Relaxed surfaces of CuBC4N4 (P-43m)

Miller indices refer to the conventional cell with roughly a = 5.4 Å. A slab's termination, or an adsorbate's site, needn't be the most stable one. Unless it was free, the lattice is the bulk crystal's, which may come from another functional.

A (111) slab (4 B, 16 C, 4 Cu and 16 N atoms), relaxed in r2SCAN with the first 14 atoms held:
40
Lattice="7.6159 0 0 3.808 6.5956 0 0 0 27.7578" pbc="T T F"
C 7.616 4.397 11.332
Cu 3.808 2.199 11.36
B 7.616 4.397 12.915
N 3.808 2.199 13.288
C 7.616 2.904 13.443
C 6.323 5.143 13.443
C 8.909 5.143 13.443
N 7.616 1.818 13.827
N 5.382 5.687 13.827
N 9.85 5.687 13.827
C 3.808 2.199 14.441
Cu 0 0 14.469
B 3.808 2.199 16.024
N 0 0 16.398
N 0 0 7.047
C 0 0 8.2
B 0 0 9.766
N 7.616 4.397 10.178
C 1.288 0.743 10.334
C 6.328 0.743 10.334
C 3.808 5.109 10.334
N 2.216 1.279 10.756
N 5.4 1.279 10.756
N 3.808 4.037 10.756
C 3.808 0.723 16.589
C 2.53 2.936 16.589
C 5.086 2.936 16.589
N 6.014 3.472 17.015
N 9.218 3.472 17.015
N 7.616 6.247 17.015
Cu 7.616 4.397 17.14
C 0 0 17.554
B 0 0 19.123
C 1.279 0.738 19.676
C 6.337 0.738 19.676
C 3.808 5.119 19.676
N 2.213 1.277 20.082
N 5.403 1.277 20.082
N 3.808 4.041 20.082
Cu 3.808 2.199 20.226

A (110) slab (3 B, 12 C, 3 Cu and 12 N atoms), relaxed in r2SCAN:
30
Lattice="5.3853 0 0 0 7.6159 0 0 0 26.2232" pbc="T T F"
N 0.805 0 7.2
C 1.636 0 7.999
B 2.671 0 9.185
C 3.593 1.287 9.199
C 3.593 6.329 9.199
N 4.255 2.223 9.305
N 4.255 5.393 9.305
Cu 5.143 3.808 9.747
C 1.853 0 10.548
N 1.19 3.808 10.928
N 1.242 0 11.525
C 1.907 3.808 11.833
Cu 0.143 0 13.112
N 4.422 1.575 13.112
C 3.753 2.515 13.112
B 2.842 3.808 13.112
C 3.753 5.101 13.112
N 4.422 6.041 13.112
C 1.907 3.808 14.39
N 1.242 0 14.698
N 1.19 3.808 15.295
C 1.853 0 15.675
Cu 5.143 3.808 16.476
N 4.255 2.223 16.918
N 4.255 5.393 16.918
B 2.671 0 17.038
C 3.593 1.287 17.024
C 3.593 6.329 17.024
C 1.636 0 18.225
N 0.805 0 19.024

A (221) slab (6 B, 24 C, 6 Cu and 24 N atoms), relaxed in r2SCAN with the first 30 atoms held:
60
Lattice="7.6159 0 0 3.808 11.4239 0 0 0 27.3273" pbc="T T F"
N 3.808 10.46 11.282
B 7.616 6.347 11.497
C 6.323 7.208 11.802
C 8.909 7.208 11.802
C 7.616 10.993 11.769
N 5.382 7.836 12.024
N 9.85 7.836 12.024
C 7.616 5.054 12.412
Cu 3.808 8.885 12.395
N 3.808 4.333 12.455
N 7.616 4.113 13.077
B 3.808 0 13.293
C 2.515 0.862 13.597
C 5.101 0.862 13.597
C 3.808 4.646 13.564
N 1.574 1.489 13.819
N 6.042 1.489 13.819
Cu 7.616 2.539 14.19
C 7.616 10.131 14.207
N 3.808 9.41 14.25
N 7.616 9.19 14.872
B 3.808 5.077 15.088
C 2.515 5.939 15.392
C 5.101 5.939 15.392
C 3.808 9.724 15.359
N 6.042 6.566 15.614
N 9.19 6.566 15.614
N 7.616 3.063 16.045
C 3.808 3.785 16.002
Cu 7.616 7.616 15.985
N 7.616 0.339 6.968
C 7.616 0.699 8.063
N 7.616 5.373 8.95
B 7.616 1.17 9.557
C 1.283 2.037 9.905
C 6.333 2.037 9.905
C 7.616 5.838 10.006
N 2.211 2.643 10.217
N 5.405 2.643 10.217
C 3.808 11.348 10.549
N 7.616 10.675 10.66
Cu 3.808 3.353 10.882
N 3.808 2.838 16.659
B 3.808 10.071 16.896
C 7.616 3.242 17.186
C 5.093 10.923 17.231
C 10.139 10.923 17.231
Cu 3.808 1.101 17.294
N 2.224 0.138 17.415
N 5.392 0.138 17.415
C 3.808 8.725 17.737
N 3.808 7.727 18.314
B 7.616 3.506 18.745
Cu 3.808 6.005 19.015
C 6.33 4.377 19.067
C 8.902 4.377 19.067
N 2.218 5.039 19.21
N 5.397 5.039 19.21
C 7.616 2.14 19.533
N 7.616 1.116 20.065

A (211) slab (5 B, 20 C, 5 Cu and 20 N atoms), relaxed in r2SCAN with the first 23 atoms held:
50
Lattice="7.6159 0 0 0 9.3276 0 0 0 26.8029" pbc="T T F"
N 2.234 8.685 10.939
N 5.382 8.685 10.939
N 0 2.466 11.467
Cu 3.808 0 11.848
N 3.808 1.928 11.848
C 3.808 3.08 11.848
B 3.808 4.664 11.848
C 0 2.082 12.553
C 2.515 5.192 12.594
C 5.101 5.192 12.594
N 1.574 5.576 13.137
N 6.042 5.576 13.137
N 3.808 8.685 13.666
B 0 1.555 14.046
Cu 0 6.218 14.046
N 0 8.147 14.046
C 0 9.299 14.046
C 1.293 2.082 14.793
C 6.323 2.082 14.793
C 3.808 8.301 14.752
N 2.234 2.466 15.336
N 5.382 2.466 15.336
N 0 5.576 15.864
N 0 0.189 7.211
C 0 8.843 8.147
N 3.808 5.617 9.285
C 0 6.45 9.313
N 0 5.3 9.369
B 0 8.031 9.491
Cu 0 3.686 10.155
C 1.294 8.396 10.337
C 6.322 8.396 10.337
C 3.808 5.205 10.363
Cu 3.808 3.332 15.824
N 3.808 5.129 16.282
C 3.808 6.278 16.342
B 3.808 7.858 16.283
C 0 5.302 16.983
C 2.516 8.458 16.969
C 5.1 8.458 16.969
N 1.583 8.955 17.425
N 6.033 8.955 17.425
Cu 0 0.464 17.953
N 0 2.237 18.55
B 0 4.973 18.539
C 0 3.387 18.63
C 1.289 5.638 19.149
C 6.327 5.638 19.149
N 2.198 6.238 19.529
N 5.418 6.238 19.529
